Relaxed point defects in Ge2TeS (P21/m)

Each is one defect in a periodic cell, named by the atoms that it adds and removes. Nearby atoms may have rearranged, and its site needn't be the most stable one. Unless it was free, the lattice is the bulk crystal's, which may come from another functional.

Cr in place of one Ge atom (CrGe23S12Te12, atomic moments summing to 3.4 μB), relaxed in HSE06:
48
Lattice="4.8195 0 8.3683 7.1416 0 -8.4684 0 12.0481 0" pbc="T T T"
S 5.799 4.665 -5.438
S 5.942 0.896 -5.322
S 5.806 9.235 -5.341
Ge 8.008 5.287 -4.851
Ge 8.041 8.969 -4.54
Ge 8.151 0.909 -4.357
Ge 4.987 7.459 -3.977
Ge 5.218 2.744 -3.912
Ge 5.181 11.149 -3.78
S 7.231 7.05 -3.276
S 7.422 11.033 -2.968
S 7.358 2.626 -2.85
Te 10.442 1.011 -1.44
Te 4.56 8.925 -1.443
Te 10.491 8.923 -1.356
Te 4.476 0.993 -1.25
Te 4.446 4.97 -1.16
Cr 7.35 0.917 -1.137
Te 10.453 4.991 -1.08
Ge 1.311 9.22 -0.926
Ge 1.447 0.983 -0.824
Ge 7.356 9.008 -0.745
Ge 7.626 4.968 -0.493
Ge 1.602 4.995 -0.418
Ge 4.375 10.939 0.432
Ge 10.243 11.007 0.376
Ge 4.644 7.003 0.662
Ge 10.607 7.049 0.675
Ge 4.656 3.119 0.767
Ge 10.735 3.177 0.937
Te 7.475 11.099 0.919
Te 1.566 11.085 1.056
Te 7.393 2.881 1.194
Te 7.386 7.039 1.233
Te 1.509 2.909 1.255
Te 1.375 6.989 1.473
S 4.517 5.026 2.826
S 4.662 9.012 3.011
S 4.797 0.989 3.224
Ge 6.746 5.147 3.638
Ge 7.064 1.538 3.786
Ge 6.813 8.865 3.949
Ge 3.862 7.176 4.276
Ge 3.975 2.971 4.435
Ge 4.084 11.215 4.778
S 6.223 3.236 5.222
S 6.039 6.955 5.224
S 6.284 10.765 5.555

Cr in place of one Ge atom (CrGe23S12Te12, charge +4, atomic moments summing to 2.1 μB), relaxed in HSE06:
48
Lattice="4.8195 0 8.3683 7.1416 0 -8.4684 0 12.0481 0" pbc="T T T"
S 5.89 4.956 -5.353
S 5.838 9.028 -5.368
S 5.885 1.034 -5.32
Ge 8.075 8.799 -4.757
Ge 8.126 5.249 -4.712
Ge 8.102 1.02 -4.362
Ge 5.194 7.011 -4.023
Ge 5.242 2.941 -3.859
Ge 5.213 11.224 -3.871
S 7.456 7.023 -3.208
S 7.39 2.765 -2.79
S 7.386 11.311 -2.847
Te 4.391 1.007 -1.371
Te 10.335 1.009 -1.368
Te 4.542 5.091 -1.258
Te 10.502 5.11 -1.256
Te 4.695 8.945 -1.263
Te 10.619 8.958 -1.257
Cr 7.269 0.986 -1.162
Ge 1.306 0.984 -1.03
Ge 1.316 4.976 -0.604
Ge 7.317 4.988 -0.647
Ge 7.366 8.984 -0.558
Ge 1.339 9.023 -0.507
Ge 4.518 11.025 0.443
Ge 4.53 3.082 0.52
Ge 10.58 3.072 0.515
Ge 10.547 11.036 0.497
Ge 10.436 7.051 0.739
Ge 4.54 7.037 0.797
Te 7.261 2.818 0.953
Te 7.184 11.231 0.982
Te 1.334 2.947 1.143
Te 1.248 11.136 1.192
Te 7.548 6.981 1.29
Te 1.578 6.993 1.379
S 4.655 5.002 2.944
S 4.636 8.995 2.951
S 4.643 1.041 3.066
Ge 6.825 8.882 3.826
Ge 6.861 0.999 3.928
Ge 6.843 5.065 3.879
Ge 3.941 7.011 4.294
Ge 3.995 11.142 4.442
Ge 3.991 3.004 4.455
S 6.125 6.996 5.247
S 6.199 11.083 5.327
S 6.194 3.032 5.367

Cr in place of one Ge atom (CrGe23S12Te12, charge -2, atomic moments summing to 3.4 μB), loosely relaxed in HSE06:
48
Lattice="4.8195 0 8.3683 7.1416 0 -8.4684 0 12.0481 0" pbc="T T T"
S 5.759 5.435 -5.43
S 5.865 9.243 -5.317
S 5.514 0.941 -5.098
Ge 8.083 5.547 -4.799
Ge 7.89 0.974 -4.392
Ge 8.053 9.238 -4.44
Ge 5.189 7.308 -3.913
Ge 5.01 11.041 -3.723
Ge 5.07 2.623 -3.453
S 7.476 7.301 -3.112
S 7.26 11.123 -2.856
S 7.328 2.631 -2.769
Te 10.408 0.949 -2.508
Te 10.479 9.055 -1.428
Te 4.673 5.11 -1.308
Te 4.148 1.079 -1.236
Te 4.555 9.058 -1.198
Cr 7.975 0.895 -1.062
Ge 1.293 9.236 -0.933
Te 10.719 4.645 -0.844
Ge 7.305 5.084 -0.71
Ge 7.287 9.121 -0.722
Ge 1.126 1.386 -0.369
Ge 1.455 4.993 -0.139
Ge 10.44 1.938 -0.007
Ge 10.146 11.332 0.028
Ge 4.334 11.078 0.571
Ge 4.611 2.983 0.811
Ge 4.586 6.925 0.754
Ge 10.412 6.694 0.91
Te 7.588 11.156 1.046
Te 1.48 11.134 1.069
Te 7.57 7.049 1.15
Te 7.471 3.089 1.252
Te 1.701 7.145 1.559
Te 1.69 3.054 1.77
S 4.781 5.169 2.744
S 4.591 1.345 2.764
S 4.804 8.734 3.013
Ge 6.833 1.438 3.477
Ge 7.024 4.945 3.53
Ge 6.964 8.671 4.046
Ge 3.977 3.141 4.243
Ge 4.046 6.887 4.364
Ge 4.032 10.483 4.738
S 6.289 3.157 5.052
S 6.144 6.924 5.438
S 6.299 10.633 5.456

Cr in place of one Ge atom (CrGe23S12Te12, charge -1, atomic moments summing to 2.8 μB), loosely relaxed in HSE06:
48
Lattice="4.8195 0 8.3683 7.1416 0 -8.4684 0 12.0481 0" pbc="T T T"
S 5.78 5.425 -5.439
S 5.849 9.236 -5.351
S 5.492 0.908 -5.142
Ge 8.106 5.568 -4.798
Ge 8.037 9.175 -4.501
Ge 7.851 0.931 -4.348
Ge 5.183 7.288 -3.939
Ge 4.947 11.019 -3.783
Ge 4.956 2.582 -3.536
S 7.471 7.297 -3.132
S 7.19 2.609 -2.777
S 7.139 11.18 -2.806
Te 10.209 0.936 -2.335
Te 10.536 9.001 -1.486
Te 4.656 5.092 -1.302
Te 4.187 1.06 -1.194
Te 4.549 9.044 -1.16
Cr 7.235 0.937 -1.024
Te 10.835 4.651 -0.88
Ge 1.349 9.286 -0.923
Ge 7.307 5.045 -0.754
Ge 7.317 9.06 -0.69
Ge 1.245 1.424 -0.348
Ge 1.554 5.06 -0.117
Ge 10.222 11.295 -0.078
Ge 10.673 2.073 0.084
Ge 4.311 11.036 0.625
Ge 4.624 6.959 0.74
Ge 4.675 3.014 0.831
Ge 10.432 6.677 0.904
Te 7.561 2.925 1
Te 7.63 11.13 1.002
Te 1.49 11.162 1.071
Te 7.577 6.985 1.179
Te 1.728 7.215 1.618
Te 1.798 3.104 1.752
S 4.653 1.347 2.803
S 4.849 5.101 2.785
S 4.764 8.743 3.02
Ge 6.9 1.466 3.439
Ge 7.034 5.092 3.789
Ge 6.95 8.728 3.981
Ge 4.032 3.131 4.282
Ge 4.012 6.865 4.3
Ge 4.025 10.576 4.77
S 6.33 3.152 5.088
S 6.185 6.87 5.346
S 6.303 10.66 5.453

Cr in place of one Ge atom (CrGe23S12Te12, charge -4), loosely relaxed in HSE06:
48
Lattice="4.8195 0 8.3683 7.1416 0 -8.4684 0 12.0481 0" pbc="T T T"
S 5.731 4.831 -5.655
S 5.759 1.139 -5.283
S 6.14 9.338 -4.947
Ge 7.932 5.022 -4.755
Ge 8.021 1.323 -4.432
Ge 5.007 3.068 -3.947
Ge 5.015 7.633 -3.803
Ge 8.148 8.79 -3.829
Ge 4.904 11.467 -3.742
S 7.302 3.249 -3.148
S 7.185 6.749 -3.141
S 7.074 12.032 -2.63
Te 10.815 8.792 -1.721
Te 4.058 1.114 -1.559
Ge 7.549 9.961 -1.613
Te 10.192 0.991 -1.523
Te 4.762 9.079 -1.419
Te 4.42 5.069 -1.173
Te 10.382 5.029 -1.077
Ge 1.343 0.748 -0.944
Ge 1.621 8.964 -0.717
Ge 7.535 4.69 -0.638
Ge 1.571 4.936 -0.56
Cr 7.841 12.012 -0.417
Ge 9.943 10.816 0.086
Ge 5.445 11.386 0.145
Ge 10.611 7.196 0.496
Te 7.318 2.402 0.713
Ge 4.631 3.069 0.663
Ge 4.766 7.128 0.667
Ge 10.738 3.215 0.916
Te 1.616 10.927 1.022
Te 1.506 2.935 1.243
Te 7.39 6.7 1.313
Te 1.375 7.004 1.253
Te 7.703 10.993 2.046
S 4.686 4.636 2.673
S 4.501 1.013 3.069
S 4.777 8.839 3.061
Ge 7.004 8.333 3.625
Ge 6.781 4.617 3.791
Ge 6.795 0.966 3.863
Ge 3.79 3.008 4.272
Ge 3.936 7.142 4.427
Ge 3.837 11.354 4.744
S 6.207 6.573 5.111
S 5.811 3.088 5.431
S 6.119 11.255 5.391
